Relaxed structures from a DFT study of Al in place of Hf paired with a vacancy of O at the 180° domain wall on (100) in polar orthorhombic (Pca21) Hf0.5Zr0.5O2

They can include metastable forms and reference structures, such as a clean host or a free molecule. Learned potentials proposed many of the starting structures, and made any amorphous part.

The defect with the wall at one place (AlHf31O127Zr32, charge +1), relaxed in r2SCAN+rVV10:
191
Lattice="5.0629 5.039 0 -5.0629 5.039 0 -0.0854 -0.0874 41.9046" pbc="T T T"
Hf 0.052 4.911 0.16
Hf 0.052 9.95 0.159
O -2.88 5.767 0.576
O 2.183 5.767 0.576
O -1.274 3.417 1.245
O -1.274 8.456 1.245
O 1.243 3.576 1.354
O 1.243 8.615 1.354
O -0.519 0.79 1.916
O -0.519 5.829 1.916
Zr -2.462 4.896 2.439
Zr 2.601 4.896 2.439
Hf 0.03 2.557 2.772
Hf 0.03 7.596 2.773
O -3.139 6.647 3.225
O 1.923 6.647 3.225
O -1.203 3.938 3.847
O 3.86 3.938 3.847
O -3.756 3.925 3.987
O 1.307 3.925 3.987
O -0.627 1.564 4.513
O -0.627 6.603 4.514
Zr -2.481 2.561 5.052
Zr -2.481 7.599 5.052
Hf 0.053 4.898 5.391
Hf 0.053 9.937 5.391
O -3.168 5.876 5.88
O 1.895 5.876 5.88
O -1.204 3.535 6.455
O -1.204 8.574 6.455
O 1.315 3.536 6.619
O 1.315 8.575 6.619
O -0.623 0.868 7.141
O -0.623 5.907 7.141
Zr -2.474 4.918 7.675
Zr 2.589 4.918 7.675
Hf 0.056 2.573 8.012
Hf 0.056 7.611 8.012
O -3.163 6.641 8.516
O 1.9 6.641 8.516
O -1.196 3.945 9.078
O 3.867 3.945 9.078
O -3.744 3.951 9.243
O 1.319 3.951 9.243
O -0.617 1.581 9.775
O -0.617 6.62 9.776
Zr -2.469 2.577 10.296
Zr -2.469 7.616 10.297
Hf 0.066 4.917 10.635
Hf 0.066 9.956 10.635
O -3.152 5.891 11.142
O 1.91 5.891 11.142
O -1.192 3.559 11.707
O -1.192 8.598 11.707
O 1.325 3.546 11.859
O 1.325 8.585 11.859
O -0.593 0.876 12.422
O -0.593 5.915 12.422
Zr -2.463 4.934 12.916
Zr 2.599 4.934 12.916
Hf 0.075 2.596 13.257
Hf 0.075 7.636 13.256
O -3.112 6.69 13.747
O 1.95 6.689 13.747
O -1.194 3.945 14.342
O 3.869 3.946 14.342
O -3.743 3.997 14.453
O 1.32 3.996 14.453
O -0.497 1.648 15.103
O -0.497 6.688 15.103
Zr -2.468 2.588 15.527
Zr 2.595 2.591 15.527
Hf -4.961 4.917 15.861
Hf 0.103 4.919 15.861
O -2.84 5.774 16.262
O 2.219 5.77 16.262
O 1.241 3.367 17.028
O -1.278 3.694 17.02
O 1.24 8.406 17.022
O -1.28 8.732 17.021
O 0.22 0.764 17.748
O 0.216 5.799 17.749
Zr -2.669 4.944 18.136
Zr 2.391 4.944 18.143
Hf -0.108 2.607 18.471
Hf -0.109 7.643 18.47
O -2.073 6.731 18.925
O 2.986 6.744 18.902
O -3.897 4.02 19.573
O 1.165 4.023 19.589
O -1.356 3.983 19.721
O 3.712 3.977 19.711
O 0.546 1.659 20.26
O 0.54 6.699 20.261
Zr -2.642 2.63 20.74
Zr 2.424 2.627 20.751
Hf -0.091 4.959 21.093
Hf -0.078 9.994 21.076
O 3.142 5.942 21.577
O -1.919 5.973 21.66
O 1.173 3.608 22.194
O 1.179 8.649 22.16
O -1.35 8.623 22.345
O -1.346 3.607 22.358
O 0.615 0.944 22.857
O 0.623 5.972 22.85
Zr 2.476 5.025 23.332
Zr -2.608 4.971 23.397
Hf -0.073 2.632 23.72
Hf -0.057 7.671 23.708
O 3.19 6.71 24.235
O -1.828 6.592 24.496
O -3.883 3.976 24.715
O 1.225 4.03 24.818
O 3.728 4.041 24.904
O -1.311 4.026 25.026
O 0.658 6.67 25.448
O 0.697 1.639 25.462
Zr -2.623 2.635 26.029
Zr 2.452 2.796 25.962
Hf 4.976 4.994 26.328
Hf 0.03 4.974 26.367
O 3.12 5.916 26.881
O -3.792 3.801 27.222
O 1.165 3.633 27.399
O -1.365 3.851 27.614
O -1.296 8.487 27.566
O 0.596 1.005 28.017
O 0.455 6.105 28.043
Zr 2.409 4.881 28.682
Zr -2.892 4.818 28.82
Hf -0.226 2.603 28.976
Al -0.377 7.386 29.117
O -2.022 6.564 29.337
O 3.071 6.61 29.442
O 0.912 8.784 29.93
O 1.011 3.921 29.995
O 3.561 3.838 30.157
O -1.546 3.856 30.259
O 0.534 1.449 30.612
O 0.382 6.539 30.657
Zr 2.305 2.508 31.245
Zr 2.221 7.507 31.265
Hf 4.811 4.841 31.573
Hf -0.248 4.861 31.603
O 2.985 5.808 32.029
O -2.081 5.836 32.055
O 1.021 3.474 32.61
O 1.009 8.544 32.611
O -1.512 3.489 32.829
O -1.493 8.523 32.796
O 0.433 0.824 33.285
O 0.475 5.876 33.295
Zr -2.77 4.865 33.884
Zr 2.306 4.853 33.885
Hf -0.237 2.518 34.209
Hf -0.232 7.556 34.221
O -2.058 6.582 34.684
O 2.997 6.575 34.683
O -4.034 3.886 35.248
O 1.031 3.889 35.245
O -1.485 3.889 35.43
O 3.581 3.89 35.422
O 0.466 1.516 35.936
O 0.459 6.559 35.942
Zr 2.312 2.52 36.505
Zr 2.314 7.559 36.505
Hf -0.215 4.86 36.842
Hf 4.85 4.863 36.843
O -2.058 5.834 37.311
O 3.007 5.833 37.311
O 1.052 3.505 37.884
O 1.053 8.545 37.885
O -1.469 3.483 38.027
O -1.469 8.522 38.023
O 0.432 0.806 38.602
O 0.432 5.844 38.603
Zr -2.709 4.872 39.122
Zr 2.353 4.872 39.121
Hf -0.228 2.538 39.457
Hf -0.228 7.576 39.455
O -2.186 6.677 39.9
O 2.877 6.677 39.9
O -3.92 3.822 40.524
O 1.143 3.822 40.524
O -1.375 4.037 40.623
O 3.688 4.037 40.622
O 0.105 1.63 41.261
O 0.105 6.669 41.26
Zr 2.368 2.502 41.738
Zr 2.368 7.541 41.738

The defect with the wall at one place (AlHf31O127Zr32, charge +1), relaxed in r2SCAN+rVV10:
191
Lattice="5.0629 5.039 0 -5.0629 5.039 0 -0.0854 -0.0874 41.9046" pbc="T T T"
Hf -4.972 4.98 0.14
Hf 0.095 4.979 0.141
O -2.835 5.84 0.587
O 2.238 5.833 0.583
O -1.245 3.484 1.258
O -1.245 8.523 1.252
O 1.276 3.648 1.367
O 1.274 8.686 1.36
O -0.478 0.855 1.926
O -0.482 5.895 1.923
Zr -2.434 4.973 2.413
Zr 2.633 4.971 2.419
Hf 0.051 7.67 2.75
Hf 0.055 2.629 2.752
O 1.944 6.725 3.232
O -3.122 6.713 3.253
O 3.88 4.009 3.845
O -1.187 4.01 3.857
O -3.735 4.02 3.989
O 1.324 4.004 4.003
O -0.623 1.645 4.519
O -0.62 6.67 4.517
Zr -2.473 2.643 5.016
Zr 2.598 2.641 5.034
Hf -5.002 4.983 5.372
Hf 0.042 4.958 5.371
O 1.863 5.97 5.879
O -3.181 5.994 5.96
O -1.194 8.673 6.43
O -1.213 3.611 6.481
O 1.324 8.649 6.587
O 1.323 3.598 6.65
O -0.627 0.968 7.149
O -0.659 5.975 7.135
Zr 2.566 5.055 7.62
Zr -2.499 4.985 7.673
Hf 0.075 7.665 7.947
Hf 0.025 2.688 8.035
O 1.894 6.736 8.528
O -3.289 6.587 8.804
O 3.836 4.011 8.988
O -1.216 4.068 9.112
O -3.803 3.981 9.168
O 1.317 4.084 9.239
O -0.67 6.69 9.738
O -0.707 1.713 9.756
Zr 2.675 2.819 10.229
Zr -2.464 2.752 10.326
Hf -5.065 5.021 10.499
Hf 0.113 5.097 10.71
O 1.878 6.068 11.185
O -1.119 8.785 11.521
O -3.393 4.45 11.554
O -1.064 3.639 11.78
O 1.451 3.543 11.859
O -0.587 0.984 12.276
O -0.674 6.161 12.405
Zr 2.784 4.922 12.976
Zr -2.259 4.941 13.152
Hf 0.128 2.575 13.256
O -3.217 6.573 13.722
Al 0.103 7.317 13.668
O 1.769 6.524 13.764
O -1.111 8.697 14.189
O -3.733 3.76 14.439
O -1.125 3.795 14.414
O 1.392 3.881 14.521
O -0.747 1.335 14.862
O -0.692 6.387 15.003
Zr -2.465 2.435 15.571
Zr -2.444 7.529 15.562
Hf 0.098 9.835 15.847
Hf 0.102 4.772 15.969
O -3.164 5.78 16.32
O 1.89 5.796 16.417
O -1.162 8.496 16.893
O -1.168 3.408 16.963
O 1.363 3.433 17.138
O 1.343 8.483 17.103
O -0.592 0.781 17.58
O -0.627 5.819 17.633
Zr -2.462 4.814 18.192
Zr 2.634 4.831 18.206
Hf 0.076 2.463 18.537
Hf 0.088 7.509 18.525
O -3.151 6.529 18.999
O 1.913 6.541 19.007
O -1.18 3.854 19.569
O -1.168 8.88 19.55
O -3.727 3.847 19.737
O 1.342 3.844 19.744
O -0.626 1.465 20.235
O -0.604 6.524 20.25
Zr -2.458 2.49 20.826
Zr -2.45 7.521 20.82
Hf 0.078 4.828 21.151
Hf 0.079 9.866 21.155
O -3.156 5.807 21.624
O 1.91 5.808 21.628
O -1.182 3.467 22.193
O -1.184 8.51 22.188
O 1.334 3.467 22.363
O 1.333 8.507 22.363
O -0.606 0.805 22.876
O -0.61 5.843 22.878
Zr -2.463 4.853 23.443
Zr 2.598 4.853 23.44
Hf 0.071 2.507 23.775
Hf 0.07 7.544 23.776
O -3.147 6.582 24.249
O 1.915 6.582 24.249
O -1.189 3.883 24.819
O 3.874 3.882 24.816
O -3.74 3.889 24.975
O 1.323 3.89 24.975
O -0.601 1.528 25.525
O -0.601 6.567 25.526
Zr -2.467 2.523 26.061
Zr -2.467 7.563 26.06
Hf 0.071 4.857 26.394
Hf 0.071 9.896 26.393
O -3.124 5.81 26.85
O 1.939 5.809 26.851
O -1.207 3.522 27.45
O -1.208 8.561 27.449
O 1.309 3.472 27.568
O 1.309 8.511 27.568
O -0.509 0.789 28.204
O -0.509 5.828 28.204
Zr -2.486 4.893 28.669
Zr 2.577 4.893 28.669
Hf 0.087 2.558 28.994
Hf 0.087 7.598 28.994
O -2.861 6.751 29.368
O 2.202 6.751 29.368
O -1.304 3.793 30.125
O 3.759 3.792 30.124
O -3.853 4.123 30.133
O 1.21 4.123 30.133
O 0.199 1.692 30.858
O 0.2 6.731 30.858
Zr 2.359 2.559 31.277
Zr 2.359 7.598 31.277
Hf -0.144 4.891 31.602
Hf -0.144 9.93 31.602
O -2.112 5.802 32.004
O 2.95 5.802 32.004
O 1.123 3.491 32.694
O 1.123 8.53 32.694
O -1.397 3.536 32.807
O -1.397 8.575 32.807
O 0.484 0.817 33.371
O 0.484 5.856 33.371
Zr -2.684 4.9 33.874
Zr 2.379 4.9 33.874
Hf -0.147 2.562 34.212
Hf -0.147 7.601 34.212
O -2.014 6.644 34.683
O 3.049 6.644 34.683
O -3.951 3.94 35.288
O 1.112 3.94 35.288
O -1.403 3.942 35.43
O 3.66 3.942 35.429
O 0.52 1.583 35.979
O 0.52 6.622 35.979
Zr -2.68 2.574 36.489
Zr 2.383 2.574 36.489
Hf -0.142 4.907 36.831
Hf 4.921 4.906 36.831
O -1.997 5.881 37.323
O 3.067 5.881 37.322
O 1.12 3.557 37.908
O 1.12 8.596 37.908
O -1.405 3.533 38.032
O -1.405 8.571 38.032
O 0.489 0.854 38.628
O 0.489 5.893 38.627
Zr -2.651 4.93 39.102
Zr 2.411 4.93 39.1
Hf -0.167 2.595 39.44
Hf -0.164 7.634 39.441
O -2.127 6.734 39.917
O 2.933 6.736 39.914
O -3.873 3.894 40.537
O 1.19 3.893 40.536
O -1.329 4.096 40.634
O 3.734 4.095 40.63
O 0.164 1.704 41.276
O 0.173 6.74 41.274
Zr -2.655 2.571 41.715
Zr 2.407 2.574 41.713

The defect with the wall at one place (AlHf31O127Zr32, charge +1), relaxed in r2SCAN+rVV10:
191
Lattice="5.0629 5.039 0 -5.0629 5.039 0 -0.0854 -0.0874 41.9046" pbc="T T T"
Hf 0.091 4.942 0.133
Hf 0.091 9.981 0.133
O -2.839 5.788 0.573
O 2.224 5.787 0.573
O -1.252 3.428 1.24
O -1.252 8.467 1.24
O 1.264 3.597 1.351
O 1.264 8.636 1.35
O -0.491 0.799 1.911
O -0.491 5.838 1.911
Zr -2.438 4.906 2.413
Zr 2.625 4.906 2.413
Hf 0.045 2.571 2.748
Hf 0.045 7.61 2.747
O -3.127 6.652 3.223
O 1.936 6.652 3.223
O -1.195 3.939 3.843
O 3.868 3.939 3.843
O -3.747 3.931 3.987
O 1.316 3.931 3.988
O -0.621 1.566 4.51
O -0.621 6.605 4.51
Zr -2.481 2.552 5.026
Zr -2.48 7.591 5.026
Hf 0.047 4.893 5.369
Hf 0.047 9.932 5.369
O -3.177 5.874 5.884
O 1.886 5.874 5.884
O -1.215 3.528 6.452
O -1.214 8.568 6.451
O 1.302 3.525 6.622
O 1.302 8.563 6.621
O -0.645 0.855 7.14
O -0.644 5.894 7.14
Zr -2.493 4.903 7.653
Zr 2.57 4.905 7.653
Hf 0.029 2.561 7.992
Hf 0.03 7.6 7.991
O -3.201 6.614 8.524
O 1.861 6.614 8.525
O -1.231 3.918 9.077
O 3.832 3.917 9.076
O -3.776 3.93 9.252
O 1.286 3.927 9.255
O -0.663 1.552 9.77
O -0.664 6.591 9.77
Zr -2.512 2.542 10.281
Zr 2.552 2.54 10.276
Hf 0.014 4.888 10.618
Hf 0.015 9.926 10.617
O -3.222 5.873 11.163
O 1.846 5.868 11.161
O -1.244 3.53 11.705
O -1.246 8.568 11.702
O 1.272 3.51 11.886
O 1.271 8.544 11.877
O -0.681 0.854 12.409
O -0.683 5.894 12.406
Zr -2.526 4.9 12.904
Zr 2.541 4.885 12.902
Hf 0.004 2.559 13.248
Hf -0.008 7.596 13.244
O -3.241 6.607 13.816
O 1.816 6.586 13.802
O -1.255 3.905 14.333
O 3.8 3.898 14.329
O -3.789 3.936 14.469
O 1.253 3.948 14.521
O -0.704 1.551 15.052
O -0.665 6.596 15.071
Zr -2.553 2.521 15.487
Zr 2.512 2.55 15.558
Hf 0.005 4.887 15.894
Hf 0.016 9.93 15.855
O -3.175 5.855 16.465
O 1.784 5.869 16.524
O -1.305 3.58 16.935
O -1.3 8.618 16.945
O 1.261 8.468 17.007
O 1.209 3.413 17.131
O -0.41 0.699 17.693
O -0.794 5.935 17.793
Zr -2.535 4.775 18.108
Zr 2.605 4.912 18.203
Hf 0.042 7.657 18.437
Hf -0.128 2.577 18.514
O 2.858 6.82 18.901
O -3.839 4.06 19.506
O 1.278 4.102 19.635
O -1.303 8.674 19.623
O -1.253 3.901 19.696
O 0.83 1.557 19.986
O 0.577 6.684 20.122
Zr -2.624 2.606 20.819
Zr 2.408 2.702 20.981
Hf -0.023 9.972 21.092
Hf -0.053 5.07 21.16
O -1.906 5.948 21.364
O 3.165 5.848 21.481
O -3.802 3.724 22.004
O 1.175 3.676 22.228
O -1.319 3.621 22.316
O -1.231 8.607 22.393
O 0.659 1.06 22.645
O 0.599 6.159 22.803
Zr -2.686 4.913 23.396
Zr 2.47 4.963 23.438
Hf -0.101 2.64 23.745
Al -0.27 7.512 23.863
O -1.933 6.648 24.121
O 3.187 6.654 24.169
O -3.995 3.882 24.612
O 1.131 4.003 24.769
O 3.678 3.902 24.92
O -1.413 3.955 24.933
O 0.622 1.536 25.36
O 0.486 6.648 25.39
Zr 2.415 2.578 25.99
Zr 2.33 7.621 25.956
Hf -0.142 4.95 26.327
Hf 4.915 4.918 26.286
O -1.972 5.908 26.806
O 3.074 5.903 26.755
O 1.105 8.616 27.328
O 1.112 3.551 27.352
O -1.416 3.563 27.538
O -1.4 8.608 27.541
O 0.533 0.897 28.018
O 0.563 5.949 28.03
Zr -2.684 4.931 28.605
Zr 2.391 4.931 28.603
Hf -0.149 2.588 28.926
Hf -0.15 7.626 28.943
O -1.972 6.644 29.424
O 3.086 6.643 29.419
O -3.956 3.949 29.973
O 1.11 3.956 29.976
O 3.655 3.95 30.165
O -1.409 3.95 30.164
O 0.547 1.575 30.659
O 0.542 6.617 30.667
Zr -2.676 2.576 31.229
Zr 2.383 2.576 31.23
Hf -0.146 4.922 31.561
Hf 4.917 4.926 31.562
O -1.978 5.9 32.054
O 3.086 5.9 32.054
O 1.109 3.554 32.609
O 1.11 8.595 32.607
O -1.405 3.552 32.789
O -1.406 8.592 32.789
O 0.542 0.887 33.299
O 0.542 5.925 33.3
Zr -2.676 4.925 33.853
Zr 2.387 4.925 33.854
Hf -0.147 2.581 34.188
Hf -0.147 7.62 34.187
O -1.981 6.643 34.683
O 3.082 6.643 34.683
O -3.951 3.943 35.241
O 1.112 3.944 35.242
O -1.404 3.952 35.411
O 3.659 3.952 35.411
O 0.534 1.577 35.94
O 0.534 6.616 35.94
Zr -2.677 2.572 36.474
Zr 2.387 2.572 36.474
Hf -0.143 4.913 36.815
Hf 4.92 4.913 36.814
O -1.99 5.882 37.31
O 3.073 5.882 37.31
O 1.115 3.551 37.877
O 1.115 8.59 37.877
O -1.406 3.527 38.014
O -1.406 8.566 38.014
O 0.496 0.847 38.602
O 0.496 5.886 38.602
Zr -2.654 4.909 39.091
Zr 2.409 4.909 39.091
Hf -0.172 2.578 39.43
Hf -0.172 7.617 39.43
O -2.123 6.709 39.901
O 2.94 6.709 39.901
O -3.875 3.86 40.514
O 1.188 3.86 40.514
O -1.332 4.067 40.619
O 3.731 4.067 40.619
O 0.176 1.664 41.252
O 0.176 6.703 41.252
Zr -2.667 2.526 41.708
Zr 2.396 2.526 41.708

The defect with the wall at one place (AlHf31O127Zr32, charge +1), relaxed in r2SCAN+rVV10:
191
Lattice="5.0629 5.039 0 -5.0629 5.039 0 -0.0854 -0.0874 41.9046" pbc="T T T"
Hf 0.085 4.931 0.161
Hf 0.085 9.97 0.161
O -2.846 5.784 0.586
O 2.218 5.784 0.586
O -1.252 3.434 1.256
O -1.252 8.472 1.256
O 1.266 3.595 1.366
O 1.265 8.634 1.366
O -0.493 0.806 1.926
O -0.493 5.845 1.926
Zr -2.443 4.916 2.441
Zr 2.62 4.916 2.441
Hf 0.044 2.577 2.774
Hf 0.044 7.616 2.774
O -3.127 6.665 3.238
O 1.936 6.665 3.238
O -1.195 3.956 3.859
O 3.868 3.956 3.859
O -3.749 3.946 4.003
O 1.314 3.946 4.003
O -0.625 1.584 4.525
O -0.625 6.623 4.525
Zr -2.48 2.579 5.055
Zr 2.583 2.579 5.055
Hf 0.048 4.916 5.395
Hf 0.048 9.955 5.395
O -3.179 5.901 5.897
O 1.884 5.901 5.897
O -1.216 3.559 6.468
O -1.216 8.598 6.468
O 1.302 3.558 6.639
O 1.303 8.597 6.639
O -0.643 0.891 7.153
O -0.643 5.93 7.153
Zr -2.494 4.944 7.681
Zr 2.569 4.944 7.681
Hf 0.03 2.597 8.018
Hf 0.03 7.636 8.018
O -3.197 6.658 8.538
O 1.865 6.658 8.538
O -1.228 3.966 9.093
O 3.835 3.966 9.093
O -3.776 3.973 9.269
O 1.287 3.972 9.27
O -0.665 1.602 9.783
O -0.664 6.641 9.784
Zr -2.509 2.598 10.307
Zr 2.554 2.599 10.307
Hf 0.018 4.941 10.643
Hf 0.016 9.979 10.643
O -3.22 5.93 11.172
O 1.845 5.928 11.173
O -1.244 3.589 11.722
O -1.245 8.628 11.724
O 1.274 3.578 11.902
O 1.273 8.615 11.899
O -0.678 0.917 12.416
O -0.678 5.957 12.414
Zr -2.526 4.968 12.928
Zr 2.537 4.968 12.935
Hf 0.002 2.62 13.271
Hf 0 7.66 13.27
O -3.23 6.68 13.811
O 1.829 6.681 13.809
O -1.257 3.985 14.35
O 3.805 3.983 14.355
O -3.805 4.012 14.52
O 1.258 4.003 14.53
O -0.691 1.622 15.053
O -0.699 6.66 15.052
Zr -2.536 2.634 15.551
Zr 2.524 2.618 15.558
Hf -0.018 4.961 15.901
Hf -0.01 9.999 15.899
O 1.813 5.962 16.449
O -3.262 5.955 16.466
O -1.274 3.621 16.98
O -1.269 8.658 16.987
O 1.265 3.588 17.136
O 1.244 8.589 17.12
O -0.721 0.94 17.706
O -0.669 5.961 17.704
Zr 2.493 5.003 18.149
Zr -2.562 4.969 18.198
Hf 0.012 2.64 18.529
Hf -0.014 7.686 18.52
O -3.174 6.727 19.125
O 1.766 6.689 19.183
O -1.312 3.949 19.61
O 3.738 3.938 19.595
O -3.907 4.131 19.634
O 1.241 4.111 19.711
O -0.409 1.774 20.348
O -0.831 6.623 20.41
Zr -2.429 2.594 20.813
Zr 2.527 2.756 20.773
Hf -0.108 9.942 21.144
Hf 0.059 4.994 21.172
O 2.873 5.678 21.56
O -3.664 3.656 22.031
O 1.261 3.512 22.243
O -1.231 3.881 22.328
O -1.151 8.582 22.419
O 0.773 0.995 22.622
O 0.572 6.11 22.777
Zr -2.79 4.799 23.548
Zr 2.447 4.879 23.456
Hf -0.068 2.583 23.71
Al -0.276 7.413 23.842
O -1.91 6.558 24.057
O 3.215 6.612 24.11
O 1.007 8.789 24.683
O 1.093 3.903 24.784
O 3.647 3.815 24.945
O -1.436 3.842 24.976
O 0.665 1.397 25.288
O 0.513 6.516 25.371
Zr 2.407 2.492 25.994
Zr 2.328 7.504 25.985
Hf -0.149 4.852 26.342
Hf -0.153 9.857 26.309
O -1.973 5.825 26.796
O 3.087 5.81 26.754
O 1.108 8.522 27.345
O 1.114 3.457 27.355
O -1.418 3.482 27.565
O -1.399 8.523 27.555
O 0.537 0.823 28.005
O 0.569 5.867 28.031
Zr 2.391 4.845 28.626
Zr -2.683 4.851 28.623
Hf -0.149 2.505 28.947
Hf -0.146 7.541 28.963
O -1.97 6.564 29.43
O 3.088 6.559 29.426
O -3.956 3.878 29.982
O 1.109 3.882 29.983
O -1.408 3.871 30.18
O 3.657 3.871 30.178
O 0.553 1.499 30.663
O 0.548 6.543 30.675
Zr 2.382 2.51 31.253
Zr 2.385 7.55 31.252
Hf -0.149 4.856 31.584
Hf -0.148 9.898 31.585
O -1.976 5.838 32.064
O 3.088 5.838 32.063
O 1.109 3.494 32.62
O 1.111 8.534 32.619
O -1.407 3.495 32.804
O -1.407 8.535 32.804
O 0.541 0.833 33.307
O 0.54 5.87 33.309
Zr -2.676 4.873 33.878
Zr 2.387 4.873 33.878
Hf -0.149 2.526 34.212
Hf -0.149 7.565 34.211
O -1.985 6.595 34.695
O 3.078 6.595 34.694
O -3.955 3.9 35.253
O 1.109 3.9 35.254
O -1.405 3.905 35.426
O 3.658 3.905 35.426
O 0.534 1.534 35.952
O 0.533 6.573 35.952
Zr -2.681 2.537 36.5
Zr 2.383 2.538 36.5
Hf -0.148 4.876 36.84
Hf -0.148 9.915 36.84
O -1.994 5.848 37.321
O 3.069 5.848 37.321
O 1.112 3.521 37.892
O 1.112 8.56 37.891
O -1.411 3.499 38.03
O -1.411 8.538 38.03
O 0.487 0.821 38.615
O 0.488 5.86 38.615
Zr -2.658 4.888 39.118
Zr 2.405 4.888 39.118
Hf -0.177 2.554 39.455
Hf -0.177 7.593 39.455
O -2.135 6.693 39.913
O 2.927 6.693 39.913
O -3.88 3.845 40.531
O 1.183 3.845 40.531
O -1.335 4.052 40.632
O 3.728 4.052 40.632
O 0.158 1.652 41.27
O 0.158 6.691 41.27
Zr -2.666 2.521 41.735
Zr 2.397 2.521 41.735

The defect with the wall at one place (AlHf31O127Zr32, charge +1), relaxed in r2SCAN+rVV10:
191
Lattice="5.0629 5.039 0 -5.0629 5.039 0 -0.0854 -0.0874 41.9046" pbc="T T T"
Hf 0.083 4.945 0.167
Hf 0.084 9.984 0.167
O -2.85 5.792 0.593
O 2.213 5.792 0.594
O -1.247 3.432 1.258
O -1.247 8.47 1.259
O 1.268 3.6 1.369
O 1.268 8.639 1.369
O -0.492 0.804 1.93
O -0.492 5.843 1.931
Zr -2.428 4.903 2.446
Zr 2.635 4.903 2.446
Hf 0.062 2.568 2.778
Hf 0.062 7.607 2.778
O -3.11 6.651 3.238
O 1.953 6.651 3.238
O -1.171 3.937 3.859
O 3.892 3.937 3.859
O -3.72 3.925 3.998
O 1.343 3.925 3.998
O -0.59 1.559 4.524
O -0.59 6.598 4.524
Zr -2.447 2.547 5.054
Zr -2.447 7.586 5.054
Hf 0.088 4.889 5.393
Hf 0.088 9.928 5.393
O -3.13 5.861 5.892
O 1.933 5.861 5.892
O -1.163 3.513 6.46
O -1.163 8.552 6.461
O 1.353 3.515 6.626
O 1.353 8.554 6.627
O -0.589 0.842 7.148
O -0.589 5.881 7.148
Zr -2.432 4.884 7.675
Zr 2.63 4.884 7.675
Hf 0.097 2.543 8.009
Hf 0.097 7.581 8.01
O -3.13 6.599 8.526
O 1.934 6.6 8.525
O -1.154 3.902 9.08
O 3.909 3.903 9.082
O -3.697 3.904 9.255
O 1.365 3.906 9.252
O -0.581 1.532 9.771
O -0.58 6.571 9.771
Zr -2.425 2.521 10.294
Zr -2.426 7.56 10.295
Hf 0.106 4.869 10.628
Hf 0.106 9.908 10.629
O -3.119 5.843 11.155
O 1.941 5.844 11.156
O -1.142 3.498 11.701
O -1.141 8.535 11.704
O 1.373 3.489 11.875
O 1.375 8.534 11.885
O -0.577 0.822 12.395
O -0.576 5.864 12.397
Zr -2.413 4.863 12.917
Zr 2.648 4.864 12.915
Hf 0.113 2.519 13.246
Hf 0.119 7.562 13.251
O -3.122 6.569 13.783
O 1.95 6.576 13.783
O -1.137 3.873 14.321
O -1.133 8.919 14.332
O -3.678 3.873 14.532
O 1.383 3.885 14.493
O -0.566 1.505 15.025
O -0.574 6.546 15.012
Zr -2.406 2.491 15.549
Zr -2.407 7.535 15.524
Hf 0.117 4.85 15.849
Hf -4.937 4.848 15.891
O -3.105 5.829 16.419
O 1.938 5.824 16.403
O -1.125 3.489 16.934
O -1.122 8.502 16.962
O 1.392 3.459 17.099
O 1.393 8.537 17.21
O -0.588 0.81 17.642
O -0.573 5.841 17.639
Zr 2.648 4.814 18.146
Zr -2.376 4.868 18.18
Hf 0.132 2.524 18.451
Hf 0.11 7.526 18.534
O 1.935 6.515 19.013
O -3.152 6.53 19.056
O -1.142 3.817 19.558
O -1.162 8.885 19.598
O 1.373 3.875 19.736
O -3.709 3.729 19.954
O -0.564 1.472 20.211
O -0.617 6.496 20.253
Zr -2.34 2.367 20.716
Zr -2.452 7.522 20.81
Hf 0.068 9.903 21.113
Hf 0.084 4.839 21.183
O -3.085 5.684 21.61
O 2.009 5.782 21.691
O -1.381 3.537 22.218
O 1.245 3.329 22.314
O -1.103 8.491 22.257
O -0.323 0.778 22.829
O -0.385 5.835 22.902
Zr 2.662 4.794 23.441
Zr -2.445 5.007 23.432
Hf -0.155 2.559 23.77
Al -0.366 7.468 23.856
O 1.208 8.607 23.885
O -2.211 6.847 24.195
O 3.014 6.567 24.312
O 1.192 4.055 24.829
O -1.4 3.907 24.95
O 3.865 3.874 24.975
O 0.561 1.534 25.404
O 0.358 6.674 25.386
Zr 2.174 7.619 25.871
Zr 2.374 2.65 26.066
Hf -0.185 4.95 26.363
Hf 4.705 5.111 26.438
O -2.024 5.944 26.812
O 2.898 5.975 26.86
O 0.993 8.756 27.183
O 1.022 3.581 27.424
O -1.507 3.596 27.561
O 3.55 3.659 27.629
O 0.446 0.977 28.1
O 0.462 6.002 28.057
Zr -2.774 4.953 28.6
Zr 2.26 4.982 28.714
Hf -0.259 2.661 28.997
Hf -0.278 7.645 28.989
O -2.076 6.67 29.451
O 3.003 6.681 29.477
O -4.059 3.967 29.95
O 0.998 4.003 30.048
O -1.518 4.001 30.2
O 3.547 3.97 30.228
O 0.45 1.618 30.712
O 0.447 6.645 30.693
Zr 2.287 2.595 31.295
Zr 2.29 7.653 31.276
Hf -0.238 4.956 31.625
Hf 4.821 4.966 31.605
O -2.061 5.932 32.095
O 2.997 5.936 32.088
O 1.022 8.635 32.627
O 1.025 3.583 32.66
O -1.49 3.582 32.825
O 3.574 3.587 32.834
O 0.463 0.914 33.333
O 0.47 5.961 33.329
Zr -2.755 4.951 33.907
Zr 2.315 4.952 33.908
Hf -0.217 2.608 34.239
Hf -0.221 7.649 34.234
O -2.047 6.667 34.712
O 3.017 6.669 34.714
O -4.015 3.964 35.273
O 1.049 3.968 35.282
O -1.468 3.975 35.445
O 3.596 3.974 35.449
O 0.479 1.596 35.966
O 0.475 6.637 35.966
Zr -2.73 2.588 36.521
Zr 2.334 2.589 36.524
Hf -0.191 4.932 36.859
Hf 4.871 4.932 36.86
O -2.037 5.898 37.335
O 3.026 5.898 37.335
O 1.073 3.566 37.91
O 1.073 8.606 37.907
O -1.445 3.542 38.043
O -1.445 8.582 38.044
O 0.461 0.862 38.625
O 0.462 5.901 38.624
Zr -2.685 4.921 39.134
Zr 2.378 4.921 39.136
Hf -0.202 2.591 39.469
Hf -0.202 7.629 39.469
O -2.15 6.721 39.92
O 2.913 6.721 39.92
O -3.891 3.862 40.54
O 1.172 3.862 40.541
O -1.349 4.079 40.642
O 3.714 4.079 40.643
O 0.148 1.667 41.275
O 0.148 6.705 41.275
Zr -2.673 2.529 41.748
Zr 2.39 2.529 41.748
